Relaxed structures: P-6m2 NbN(10-10) on Amm2 KNbO3(100)

4 cells of NbN(10-10) on 2 of KNbO3(100), with [0001] along [010]; the film is strained by −1.1% and −3.3% in the plane and +1.2% along its normal. The learned potential PET-MAD placed the film on the substrate, for up to three pairs of terminations. DFT then relaxed up to 6 Å on each side of the interface, with the rest of the substrate held and the rest of the film rigid, and the same atoms of each slab alone.

The interface (10 K, 20 N, 30 Nb and 30 O atoms), relaxed in r2SCAN+rVV10:
90
Lattice="-4.0121 4.025 0 -4.038 -4.025 0 0 0 48" pbc="T T F"
K -3.964 0.061 7.228
O -5.939 2.098 7.325
Nb -2.054 -2.048 9.078
O -4.005 -1.91 9.199
O -5.933 0.022 9.203
O -1.949 0.147 9.219
O -3.867 2.069 9.219
Nb -2.005 2.011 9.491
O -5.977 -1.949 11.332
K -8.046 0.001 11.286
K -4.016 0.008 11.313
O -5.964 2.078 11.39
Nb -2.086 -2.08 13.333
O -3.967 -1.966 13.333
O -5.991 0.064 13.333
O -1.966 0.064 13.333
Nb -2.074 1.945 13.333
O -3.954 2.059 13.333
O -5.982 -1.951 15.315
O -1.957 -1.951 15.315
K -4.038 -0.013 15.315
K -0.013 -0.013 15.315
Nb -2.086 -2.08 17.298
O -3.967 -1.966 17.298
O -5.991 0.064 17.298
O -1.966 0.064 17.298
Nb -2.074 1.945 17.298
O -3.954 2.059 17.298
O -5.982 -1.951 19.281
O -1.957 -1.951 19.281
K -4.038 -0.013 19.281
K -0.013 -0.013 19.281
Nb -2.086 -2.08 21.264
O -3.967 -1.966 21.264
O -5.991 0.064 21.264
O -1.966 0.064 21.264
Nb -2.074 1.945 21.264
O -3.954 2.059 21.264
O -1.977 -1.971 23.291
K -4.041 -0.015 23.295
K -0.007 -0.006 23.264
O -6.013 -1.982 23.354
Nb -2.045 -2.038 25.132
Nb -2.054 1.966 25.307
O -3.924 -1.958 25.354
O -1.925 0.043 25.364
O -5.984 0.108 25.354
O -3.977 2.101 25.364
K -4.001 -3.987 27.239
O -5.964 -1.931 27.335
Nb -5.951 -1.917 29.203
N -3.937 -1.938 29.672
N -5.966 0.097 29.672
N -1.899 0.092 29.673
N -3.929 2.128 29.673
Nb -1.927 -1.918 30.359
Nb -3.933 0.095 30.39
Nb -3.946 -3.93 30.536
N -2.956 -0.886 32.12
N -4.911 1.076 32.12
N -4.892 -2.981 32.244
N -7.012 -0.854 32.244
Nb -4.953 -0.922 33.002
Nb -2.913 1.111 33.002
Nb -2.938 -2.925 33.053
Nb -0.917 -0.911 33.053
N -3.939 -1.918 34.746
N -5.946 0.095 34.746
N -1.92 0.095 34.746
N -3.927 2.107 34.746
Nb -3.949 -3.931 35.619
Nb -5.955 -1.919 35.619
Nb -1.93 -1.919 35.619
Nb -3.936 0.094 35.619
N -4.952 -2.926 37.334
N -6.959 -0.913 37.334
N -2.933 -0.913 37.334
N -4.94 1.099 37.334
Nb -2.94 -2.926 38.212
Nb -4.946 -0.913 38.212
Nb -0.921 -0.913 38.212
Nb -2.927 1.099 38.212
N -3.943 -1.919 39.896
N -5.949 0.094 39.896
N -1.924 0.094 39.896
N -3.93 2.106 39.896
Nb -3.949 -3.928 40.795
Nb -5.955 -1.916 40.795
Nb -1.93 -1.916 40.795
Nb -3.936 0.097 40.795

The strained slab of P-6m2 NbN(10-10) alone (20 N and 20 Nb atoms), relaxed in r2SCAN+rVV10:
40
Lattice="-4.0121 4.025 0 -4.038 -4.025 0 0 0 25.6" pbc="T T F"
N -3.944 -1.918 7.285
N -5.95 0.095 7.285
N -1.925 0.095 7.285
N -3.931 2.107 7.285
Nb -3.95 -3.928 7.917
Nb -5.956 -1.916 7.917
Nb -1.931 -1.916 7.917
Nb -3.937 0.097 7.917
N -4.95 -2.923 9.684
N -6.957 -0.911 9.684
N -2.931 -0.911 9.684
N -4.938 1.102 9.684
Nb -2.938 -2.924 10.549
Nb -4.944 -0.912 10.549
Nb -0.919 -0.912 10.549
Nb -2.925 1.101 10.549
N -3.94 -1.916 12.266
N -5.946 0.097 12.266
N -1.921 0.097 12.266
N -3.927 2.11 12.266
Nb -3.949 -3.929 13.138
Nb -5.955 -1.917 13.138
Nb -1.93 -1.917 13.138
Nb -3.936 0.096 13.138
N -4.953 -2.923 14.854
N -6.959 -0.911 14.854
N -2.934 -0.911 14.854
N -4.94 1.102 14.854
Nb -2.941 -2.924 15.732
Nb -4.947 -0.911 15.732
Nb -0.922 -0.911 15.732
Nb -2.928 1.101 15.732
N -3.944 -1.916 17.416
N -5.95 0.096 17.416
N -1.925 0.096 17.416
N -3.931 2.109 17.416
Nb -3.95 -3.926 18.315
Nb -5.956 -1.914 18.315
Nb -1.931 -1.913 18.315
Nb -3.937 0.099 18.315
